Relaxed structures from a DFT study of Pt(CH3) adsorbed on Si-terminated PtSi(011) (axes b < a < c)

They can include metastable forms and reference structures, such as a clean host or a free molecule. Learned potentials proposed many of the starting structures, and made any amorphous part.

A slab (CH3Pt49Si48), relaxed in rev-vdW-DF2 with the first 48 atoms held:
101
Lattice="13.2958 0 0 -5.9615 11.8844 0 0 0 25" pbc="T T F"
Si 6.135 1.099 6
Si 12.101 1.52 6
Si 1.321 4.07 6
Si 7.286 4.491 6
Si -3.494 7.041 6
Si 2.472 7.462 6
Si 4.988 10.012 6
Si -2.342 10.433 6
Pt 3.877 0.831 6.859
Pt 8.06 2.352 6.859
Pt -0.938 3.802 6.859
Pt 3.245 5.323 6.859
Pt 7.544 6.773 6.859
Pt -1.569 8.294 6.859
Pt 2.729 9.744 6.859
Pt 6.912 11.265 6.859
Pt 10.164 0.376 7.21
Pt 1.167 1.826 7.21
Pt 5.35 3.347 7.21
Pt 9.648 4.797 7.21
Pt 0.535 6.318 7.21
Pt 4.834 7.768 7.21
Pt -4.279 9.289 7.21
Pt 0.019 10.739 7.21
Si 7.906 0.108 8.069
Si 10.422 2.658 8.069
Si 3.091 3.079 8.069
Si 5.607 5.629 8.069
Si -1.723 6.051 8.069
Si 0.793 8.601 8.069
Si 6.758 9.022 8.069
Si -4.021 11.572 8.069
Si 4.608 0.151 9.099
Si 7.124 2.701 9.099
Si -0.206 3.122 9.099
Si 2.31 5.672 9.099
Si 8.275 6.093 9.099
Si -2.505 8.643 9.099
Si 3.461 9.065 9.099
Si 5.977 11.615 9.099
Pt 0.567 0.984 9.958
Pt 4.866 2.433 9.958
Pt 9.049 3.955 9.958
Pt 0.051 5.405 9.958
Pt 4.234 6.926 9.958
Pt 8.533 8.376 9.958
Pt -0.58 9.897 9.958
Pt 3.719 11.347 9.958
Pt 1.532 7.9 10.246
Pt 6.94 0.477 10.263
Pt 11.172 1.963 10.279
Pt 2.139 3.445 10.266
Pt 6.36 4.94 10.267
Pt -2.677 6.414 10.26
Pt 5.81 9.386 10.26
Pt -3.267 10.878 10.263
Si 2.841 1.3 11.119
Si 8.939 1.645 11.115
Si -1.97 4.273 11.123
Si 4.13 4.609 11.123
Si 6.517 7.241 11.117
Si -0.7 7.584 11.129
Si 1.727 10.209 11.065
Si 7.797 10.554 11.125
Si -0.44 1.227 12.297
Si 5.536 1.658 12.275
Si 8.062 4.216 12.284
Si 0.715 4.613 12.292
Si 3.242 7.149 12.276
Si 9.211 7.601 12.293
Si -1.591 10.152 12.298
Si 4.401 10.557 12.291
Pt 1.544 2.433 13.045
Pt 5.73 3.959 13.047
Pt 10.043 5.424 13.048
Pt 0.893 6.925 13.043
Pt 5.233 8.363 13.035
Pt 0.411 11.359 12.959
Pt 10.528 0.964 13.098
Pt 2.458 9.312 13.105
Pt -3.91 9.906 13.06
Pt 3.574 0.442 13.198
Pt 7.851 1.94 13.195
Pt -1.247 3.388 13.203
Pt 3.023 4.873 13.205
Pt 7.258 6.373 13.198
Pt -1.786 7.873 13.238
Pt 6.694 10.822 13.209
Si 2.636 11.671 14.142
Si 1.297 0.186 14.176
Si 3.824 2.725 14.165
Si 9.778 3.174 14.175
Si -0.994 5.688 14.157
Si 4.969 6.117 14.156
Si 7.481 8.662 14.17
Si 0.176 9.074 14.164
Pt 1.251 10.533 15.584
H 2.724 9.193 17.332
C 1.914 9.928 17.43
H 1.065 9.481 17.97
H 2.273 10.815 17.974

A slab (CH3Pt49Si48), relaxed in rev-vdW-DF2 with the first 48 atoms held:
101
Lattice="13.2958 0 0 -5.9615 11.8844 0 0 0 25" pbc="T T F"
Si 6.135 1.099 6
Si 12.101 1.52 6
Si 1.321 4.07 6
Si 7.286 4.491 6
Si -3.494 7.041 6
Si 2.472 7.462 6
Si 4.988 10.012 6
Si -2.342 10.433 6
Pt 3.877 0.831 6.859
Pt 8.06 2.352 6.859
Pt -0.938 3.802 6.859
Pt 3.245 5.323 6.859
Pt 7.544 6.773 6.859
Pt -1.569 8.294 6.859
Pt 2.729 9.744 6.859
Pt 6.912 11.265 6.859
Pt 10.164 0.376 7.21
Pt 1.167 1.826 7.21
Pt 5.35 3.347 7.21
Pt 9.648 4.797 7.21
Pt 0.535 6.318 7.21
Pt 4.834 7.768 7.21
Pt -4.279 9.289 7.21
Pt 0.019 10.739 7.21
Si 7.906 0.108 8.069
Si 10.422 2.658 8.069
Si 3.091 3.079 8.069
Si 5.607 5.629 8.069
Si -1.723 6.051 8.069
Si 0.793 8.601 8.069
Si 6.758 9.022 8.069
Si -4.021 11.572 8.069
Si 4.608 0.151 9.099
Si 7.124 2.701 9.099
Si -0.206 3.122 9.099
Si 2.31 5.672 9.099
Si 8.275 6.093 9.099
Si -2.505 8.643 9.099
Si 3.461 9.065 9.099
Si 5.977 11.615 9.099
Pt 0.567 0.984 9.958
Pt 4.866 2.433 9.958
Pt 9.049 3.955 9.958
Pt 0.051 5.405 9.958
Pt 4.234 6.926 9.958
Pt 8.533 8.376 9.958
Pt -0.58 9.897 9.958
Pt 3.719 11.347 9.958
Pt 5.8 9.368 10.246
Pt 6.952 0.471 10.266
Pt 11.172 1.974 10.26
Pt 2.133 3.439 10.279
Pt 6.36 4.94 10.26
Pt -2.681 6.414 10.263
Pt 1.546 7.914 10.266
Pt -3.259 10.874 10.263
Si 2.851 1.3 11.115
Si 8.939 1.644 11.117
Si -1.97 4.274 11.125
Si 4.129 4.612 11.124
Si 6.52 7.232 11.129
Si -0.685 7.579 11.119
Si 1.695 10.215 11.123
Si 7.777 10.577 11.065
Si -0.444 1.239 12.291
Si 5.542 1.669 12.284
Si 8.052 4.213 12.293
Si 0.721 4.614 12.297
Si 3.229 7.164 12.292
Si 9.214 7.586 12.298
Si -1.574 10.149 12.275
Si 4.364 10.56 12.276
Pt 10.518 0.999 13.034
Pt 5.733 3.981 13.048
Pt 0.909 6.928 13.045
Pt 5.217 8.36 13.044
Pt -3.901 9.916 12.957
Pt 0.396 11.353 13.047
Pt 1.53 2.415 13.098
Pt 10.034 5.403 13.06
Pt 6.649 10.83 13.106
Pt 3.601 0.46 13.195
Pt 7.83 1.917 13.198
Pt -1.236 3.407 13.209
Pt 3.014 4.861 13.203
Pt 7.265 6.391 13.237
Pt -1.781 7.849 13.198
Pt 2.427 9.343 13.204
Si 1.342 0.161 14.142
Si 3.84 2.735 14.174
Si 9.777 3.142 14.17
Si -0.989 5.699 14.176
Si 4.956 6.118 14.157
Si 7.459 8.682 14.165
Si 0.148 9.096 14.165
Si 2.667 11.641 14.156
Pt -5.009 10.294 15.584
H 6.433 10.998 17.34
C 7.459 10.617 17.434
H 7.457 9.662 17.98
H -5.213 11.348 17.971

A slab (CH3Pt49Si48), relaxed in rev-vdW-DF2 with the first 48 atoms held:
101
Lattice="13.2958 0 0 -5.9615 11.8844 0 0 0 25" pbc="T T F"
Si 6.135 1.099 6
Si 12.101 1.52 6
Si 1.321 4.07 6
Si 7.286 4.491 6
Si -3.494 7.041 6
Si 2.472 7.462 6
Si 4.988 10.012 6
Si -2.342 10.433 6
Pt 3.877 0.831 6.859
Pt 8.06 2.352 6.859
Pt -0.938 3.802 6.859
Pt 3.245 5.323 6.859
Pt 7.544 6.773 6.859
Pt -1.569 8.294 6.859
Pt 2.729 9.744 6.859
Pt 6.912 11.265 6.859
Pt 10.164 0.376 7.21
Pt 1.167 1.826 7.21
Pt 5.35 3.347 7.21
Pt 9.648 4.797 7.21
Pt 0.535 6.318 7.21
Pt 4.834 7.768 7.21
Pt -4.279 9.289 7.21
Pt 0.019 10.739 7.21
Si 7.906 0.108 8.069
Si 10.422 2.658 8.069
Si 3.091 3.079 8.069
Si 5.607 5.629 8.069
Si -1.723 6.051 8.069
Si 0.793 8.601 8.069
Si 6.758 9.022 8.069
Si -4.021 11.572 8.069
Si 4.608 0.151 9.099
Si 7.124 2.701 9.099
Si -0.206 3.122 9.099
Si 2.31 5.672 9.099
Si 8.275 6.093 9.099
Si -2.505 8.643 9.099
Si 3.461 9.065 9.099
Si 5.977 11.615 9.099
Pt 0.567 0.984 9.958
Pt 4.866 2.433 9.958
Pt 9.049 3.955 9.958
Pt 0.051 5.405 9.958
Pt 4.234 6.926 9.958
Pt 8.533 8.376 9.958
Pt -0.58 9.897 9.958
Pt 3.719 11.347 9.958
Pt 1.532 7.899 10.246
Pt 6.94 0.476 10.263
Pt 11.172 1.963 10.279
Pt 2.139 3.445 10.266
Pt 6.36 4.94 10.266
Pt -2.677 6.414 10.26
Pt 5.81 9.386 10.26
Pt -3.267 10.878 10.263
Si 2.841 1.3 11.119
Si 8.939 1.645 11.115
Si -1.97 4.273 11.124
Si 4.13 4.609 11.123
Si 6.517 7.241 11.117
Si -0.7 7.585 11.129
Si 1.726 10.209 11.065
Si 7.797 10.554 11.125
Si -0.44 1.227 12.296
Si 5.536 1.658 12.275
Si 8.062 4.216 12.284
Si 0.715 4.613 12.292
Si 3.241 7.15 12.276
Si 9.211 7.601 12.293
Si -1.591 10.152 12.298
Si 4.401 10.557 12.29
Pt 1.544 2.433 13.045
Pt 5.73 3.959 13.047
Pt 10.043 5.424 13.048
Pt 0.892 6.926 13.043
Pt 5.232 8.363 13.034
Pt 0.41 11.358 12.959
Pt 10.528 0.964 13.098
Pt 2.458 9.313 13.105
Pt -3.91 9.906 13.06
Pt 3.574 0.442 13.198
Pt 7.851 1.94 13.195
Pt -1.247 3.388 13.203
Pt 3.023 4.873 13.205
Pt 7.258 6.373 13.198
Pt -1.786 7.873 13.237
Pt 6.694 10.822 13.209
Si 2.636 11.67 14.142
Si 1.297 0.185 14.176
Si 3.824 2.725 14.165
Si 9.778 3.173 14.175
Si -0.994 5.687 14.157
Si 4.969 6.118 14.156
Si 7.481 8.662 14.17
Si 0.176 9.074 14.165
Pt 1.25 10.534 15.584
H 2.71 9.179 17.331
C 1.917 9.931 17.429
H 1.063 9.507 17.979
H 2.3 10.814 17.964

A slab (CH3Pt49Si48), relaxed in rev-vdW-DF2 with the first 48 atoms held:
101
Lattice="13.2958 0 0 -5.9615 11.8844 0 0 0 25" pbc="T T F"
Si 6.135 1.099 6
Si 12.101 1.52 6
Si 1.321 4.07 6
Si 7.286 4.491 6
Si -3.494 7.041 6
Si 2.472 7.462 6
Si 4.988 10.012 6
Si -2.342 10.433 6
Pt 3.877 0.831 6.859
Pt 8.06 2.352 6.859
Pt -0.938 3.802 6.859
Pt 3.245 5.323 6.859
Pt 7.544 6.773 6.859
Pt -1.569 8.294 6.859
Pt 2.729 9.744 6.859
Pt 6.912 11.265 6.859
Pt 10.164 0.376 7.21
Pt 1.167 1.826 7.21
Pt 5.35 3.347 7.21
Pt 9.648 4.797 7.21
Pt 0.535 6.318 7.21
Pt 4.834 7.768 7.21
Pt -4.279 9.289 7.21
Pt 0.019 10.739 7.21
Si 7.906 0.108 8.069
Si 10.422 2.658 8.069
Si 3.091 3.079 8.069
Si 5.607 5.629 8.069
Si -1.723 6.051 8.069
Si 0.793 8.601 8.069
Si 6.758 9.022 8.069
Si -4.021 11.572 8.069
Si 4.608 0.151 9.099
Si 7.124 2.701 9.099
Si -0.206 3.122 9.099
Si 2.31 5.672 9.099
Si 8.275 6.093 9.099
Si -2.505 8.643 9.099
Si 3.461 9.065 9.099
Si 5.977 11.615 9.099
Pt 0.567 0.984 9.958
Pt 4.866 2.433 9.958
Pt 9.049 3.955 9.958
Pt 0.051 5.405 9.958
Pt 4.234 6.926 9.958
Pt 8.533 8.376 9.958
Pt -0.58 9.897 9.958
Pt 3.719 11.347 9.958
Pt 6.947 0.455 10.246
Pt 11.184 1.96 10.263
Pt 2.137 3.443 10.266
Pt 6.358 4.945 10.26
Pt -2.681 6.41 10.279
Pt 1.545 7.911 10.26
Pt 5.8 9.385 10.263
Pt -3.268 10.885 10.266
Si 2.842 1.301 11.123
Si 8.924 1.664 11.065
Si -1.964 4.271 11.115
Si 4.124 4.615 11.117
Si 6.511 7.245 11.125
Si -0.685 7.583 11.124
Si 1.705 10.203 11.129
Si 7.796 10.55 11.119
Si -0.427 1.235 12.275
Si 5.511 1.646 12.276
Si 8.037 4.21 12.29
Si 0.728 4.64 12.284
Si 3.238 7.184 12.293
Si 9.202 7.585 12.296
Si -1.585 10.135 12.292
Si 4.4 10.557 12.298
Pt 10.542 1.003 12.958
Pt 1.543 2.44 13.047
Pt 5.703 3.97 13.034
Pt 0.919 6.952 13.048
Pt -3.906 9.899 13.045
Pt 0.403 11.331 13.043
Pt 7.796 1.916 13.105
Pt 10.011 5.386 13.098
Pt 5.22 8.375 13.06
Pt 3.574 0.43 13.204
Pt -1.213 3.431 13.195
Pt 3.016 4.888 13.198
Pt 7.245 6.378 13.209
Pt -1.8 7.832 13.203
Pt 2.45 9.362 13.237
Pt 6.7 10.82 13.198
Si 9.823 3.132 14.142
Si 1.295 0.183 14.165
Si 3.814 2.728 14.156
Si -0.974 5.707 14.174
Si 4.962 6.114 14.17
Si 7.492 8.67 14.176
Si 0.142 9.089 14.157
Si 2.644 11.653 14.164
Pt 9.431 1.382 15.584
H 7.565 2.066 17.336
C 8.596 1.702 17.432
H 8.609 0.748 17.982
H 9.209 2.444 17.965

A slab (CH3Pt49Si48), relaxed in rev-vdW-DF2 with the first 48 atoms held:
101
Lattice="13.2958 0 0 -5.9615 11.8844 0 0 0 25" pbc="T T F"
Si 6.135 1.099 6
Si 12.101 1.52 6
Si 1.321 4.07 6
Si 7.286 4.491 6
Si -3.494 7.041 6
Si 2.472 7.462 6
Si 4.988 10.012 6
Si -2.342 10.433 6
Pt 3.877 0.831 6.859
Pt 8.06 2.352 6.859
Pt -0.938 3.802 6.859
Pt 3.245 5.323 6.859
Pt 7.544 6.773 6.859
Pt -1.569 8.294 6.859
Pt 2.729 9.744 6.859
Pt 6.912 11.265 6.859
Pt 10.164 0.376 7.21
Pt 1.167 1.826 7.21
Pt 5.35 3.347 7.21
Pt 9.648 4.797 7.21
Pt 0.535 6.318 7.21
Pt 4.834 7.768 7.21
Pt -4.279 9.289 7.21
Pt 0.019 10.739 7.21
Si 7.906 0.108 8.069
Si 10.422 2.658 8.069
Si 3.091 3.079 8.069
Si 5.607 5.629 8.069
Si -1.723 6.051 8.069
Si 0.793 8.601 8.069
Si 6.758 9.022 8.069
Si -4.021 11.572 8.069
Si 4.608 0.151 9.099
Si 7.124 2.701 9.099
Si -0.206 3.122 9.099
Si 2.31 5.672 9.099
Si 8.275 6.093 9.099
Si -2.505 8.643 9.099
Si 3.461 9.065 9.099
Si 5.977 11.615 9.099
Pt 0.567 0.984 9.958
Pt 4.866 2.433 9.958
Pt 9.049 3.955 9.958
Pt 0.051 5.405 9.958
Pt 4.234 6.926 9.958
Pt 8.533 8.376 9.958
Pt -0.58 9.897 9.958
Pt 3.719 11.347 9.958
Pt 6.951 0.475 10.264
Pt 11.173 1.972 10.266
Pt 2.131 3.441 10.259
Pt 6.357 4.924 10.252
Pt -2.673 6.417 10.263
Pt 1.547 7.914 10.263
Pt 5.801 9.379 10.271
Pt -3.267 10.881 10.281
Si 2.846 1.306 11.123
Si 8.938 1.642 11.12
Si -1.974 4.273 11.122
Si 4.124 4.609 11.099
Si 6.516 7.234 11.099
Si -0.682 7.584 11.122
Si 1.692 10.217 11.122
Si 7.789 10.569 11.104
Si -0.433 1.249 12.281
Si 5.517 1.655 12.295
Si 8.036 4.203 12.278
Si 0.709 4.631 12.282
Si 3.237 7.179 12.306
Si 9.215 7.586 12.278
Si -1.576 10.142 12.289
Si 4.372 10.573 12.283
Pt 10.531 0.996 13.039
Pt 1.539 2.45 13.04
Pt 10.038 5.392 13.043
Pt 5.192 8.399 13.042
Pt 0.393 11.356 13.045
Pt 5.691 3.966 13.091
Pt 7.282 6.364 13.15
Pt 0.914 6.933 13.057
Pt -3.902 9.892 13.084
Pt 3.561 0.421 13.205
Pt 7.82 1.924 13.199
Pt -1.236 3.406 13.204
Pt 3.019 4.883 13.172
Pt -1.788 7.848 13.202
Pt 2.42 9.359 13.208
Pt 6.688 10.847 13.185
Si 3.8 2.715 14.137
Si 7.527 8.724 14.097
Si 1.281 0.201 14.169
Si 9.771 3.15 14.161
Si -0.995 5.697 14.17
Si 4.997 6.12 14.19
Si 0.146 9.094 14.179
Si 2.661 11.656 14.159
Pt 6.361 7.534 15.597
C 4.403 6.097 16.046
H 3.386 6.512 16.093
H 4.416 5.048 16.373
H 4.984 6.657 16.848
